Relaxed surfaces of Ca2Ru3Ir2B4 (Fmmm)

Miller indices refer to the conventional cell with roughly a = 5.6 Å, b = 9.8 Å, c = 11.3 Å. A slab's termination, or an adsorbate's site, needn't be the most stable one. Unless it was free, the lattice is the bulk crystal's, which may come from another functional.

A (010) slab (24 B, 12 Ca, 12 Ir and 18 Ru atoms), relaxed in r2SCAN with the first 28 atoms held:
66
Lattice="6.2732 0 0 1.3774 9.9439 0 0 0 29.6317" pbc="T T F"
Ca 1.435 0.707 12.381
Ru 5.049 2.486 12.381
Ca 2.39 4.265 12.381
Ca 5.26 5.679 12.381
Ru 2.601 7.458 12.381
Ca 6.215 9.237 12.381
B 3.716 1.83 13.991
B 6.382 3.142 13.991
B 1.269 6.802 13.991
B 3.934 8.114 13.991
Ru 3.137 0 14.816
Ir 5.661 1.243 14.816
Ru 1.913 2.486 14.816
Ir 4.437 3.729 14.816
Ru 0.689 4.972 14.816
Ir 3.213 6.215 14.816
Ru 5.738 7.458 14.816
Ir 1.989 8.701 14.816
B 1.333 0.656 15.641
B 2.493 4.316 15.641
B 5.158 5.628 15.641
B 6.318 9.288 15.641
Ru 0 0 17.251
Ca 3.614 1.779 17.251
Ca 6.484 3.193 17.251
Ru 3.825 4.972 17.251
Ca 1.166 6.751 17.251
Ca 4.036 8.165 17.251
Ru 7.598 9.932 7.587
Ca 6.157 2.941 7.834
Ca 3.609 8.055 7.776
B 1.3 0.655 8.896
B 6.343 9.301 9.009
B 2.516 4.322 9.334
B 5.119 5.608 9.337
Ru 3.138 0.025 9.784
Ru 1.928 2.457 9.875
Ru 6.961 4.975 9.948
Ru 5.736 7.478 9.856
Ir 5.655 1.21 10.05
Ir 4.416 3.74 10.009
Ir 3.206 6.196 10.004
Ir 1.964 8.721 10.04
B 3.717 1.764 10.747
B 3.964 8.208 10.711
B 6.442 3.095 10.76
B 1.238 6.86 10.755
B 1.363 0.597 18.877
B 2.432 4.363 18.872
B 5.158 5.694 18.884
B 6.288 9.194 18.921
Ir 5.669 1.262 19.628
Ir 4.459 3.717 19.623
Ir 3.22 6.248 19.582
Ir 2.015 8.681 19.592
Ru 1.914 2.483 19.684
Ru 6.946 5 19.757
Ru 5.736 7.433 19.847
Ru 4.516 9.924 19.775
B 3.755 1.85 20.294
B 6.358 3.136 20.298
B 3.909 8.101 20.622
B 1.302 6.803 20.735
Ca 2.717 4.517 21.797
Ca 6.643 9.347 21.855
Ru 2.653 7.47 22.044

A (010) slab (12 B, 6 Ca, 6 Ir and 9 Ru atoms), relaxed in r2SCAN with the first 11 atoms held:
33
Lattice="5.5419 0 0 2.7709 5.628 0 0 0 28.0214" pbc="T T F"
Ru 2.771 0 12.381
Ca 5.542 1.6 12.381
Ca 2.771 4.028 12.381
B 2.771 1.486 13.991
B 5.542 4.142 13.991
Ir 1.385 0 14.816
Ir 4.156 0 14.816
Ru 1.385 2.814 14.816
Ru 4.156 2.814 14.816
B 5.542 1.486 15.641
B 2.771 4.142 15.641
Ru 0 0 7.552
Ca 2.771 1.585 7.666
Ca 5.542 4.043 7.666
B 5.542 1.45 8.998
B 2.771 4.178 8.998
Ru 1.385 2.814 9.882
Ru 4.156 2.814 9.882
Ir 1.371 0 10.01
Ir 4.171 0 10.01
B 2.771 1.495 10.74
B 5.542 4.133 10.74
Ru 0 0 17.218
Ca 2.771 1.611 17.251
Ca 5.542 4.017 17.251
B 5.542 1.553 18.899
B 2.771 4.075 18.899
Ir 1.387 0 19.577
Ir 4.155 0 19.577
Ru 1.385 2.814 19.755
Ru 4.156 2.814 19.755
B 2.771 1.402 20.28
B 5.542 4.226 20.28
